Cubic Mg4SiBr4 from first principles

This crystal was modelled from Ca4SiBr4 (P-43m; itself a randomly generated crystal) by replacing Ca by Mg.

Structure relaxed by PBEsol in our DFT code. Also run on that structure: the hybrid HSE06@PBE (GPAW) and TASK (GPAW). Relaxed separately: the machine-learned potential PET-OMat-S.

Computing times, on virtual CPUs of a shared Intel Xeon (Granite Rapids) server
Method | k-points | One run
PBEsol (our DFT code) | 4×4×4 | not given
TASK (GPAW) | 4×4×4 | 2 min on 2 CPUs
HSE06@PBE (GPAW) | 2×2×2 | 41 s on 2 CPUs
PET-OMat-S | n/a | under 1 s on 1 CPU
One run is the wall time to compute the 9-atom cell from scratch, at fixed geometry with those k-points, plus any analysis of its bands, orbitals and charges, which differs between methods.

A machine-learned potential finds that this structure, once disturbed, distorts and gains at least 164 meV per atom. The formation energy's elemental references include the Br2 molecule.

data_Mg4SiBr4
_symmetry_space_group_name_H-M 'P-43m'
_symmetry_Int_Tables_number 215
_cell_length_a 6.386
_cell_length_b 6.386
_cell_length_c 6.386
_cell_angle_alpha 90
_cell_angle_beta 90
_cell_angle_gamma 90
loop_
_atom_site_label
_atom_site_fract_x
_atom_site_fract_y
_atom_site_fract_z
Si1 0.5 0.5 0.5
Mg1 0.2605 0.2605 0.7395
Br1 0 0 0
Br2 0 0 0.5

Mg has 4 Br at 2.81 to 2.88 and 1 Si at 2.65 Å.

At 0 K, PBEsol finds it unstable, with imaginary vibration at the zone centre (down to 73i cm⁻¹).

Property | Method and value
Band gap (eV) | PBEsol gives 0.88, HSE06@PBE gives 1.61, TASK gives 2.74
Formation energy (eV/atom) | PBEsol gives −0.757, PET-OMat-S gives −0.762
Volume per atom (Å³) | PBEsol gives 28.93, PET-OMat-S gives 30.16
Harmonic-mean electron mass (m_e) | PBEsol gives 0.133, TASK gives 0.406
Harmonic-mean hole mass (m_e) | PBEsol gives 0.38, TASK gives 0.68
Highest TO phonon at Γ (cm⁻¹) | PBEsol gives 294, PET-OMat-S gives 292

In PBEsol the gap is direct; the valence edge is mainly Si p and Br p; the conduction edge is mainly Mg s, Si s and Br s. mBJ in the program VASP has no result, as it failed a test of convergence.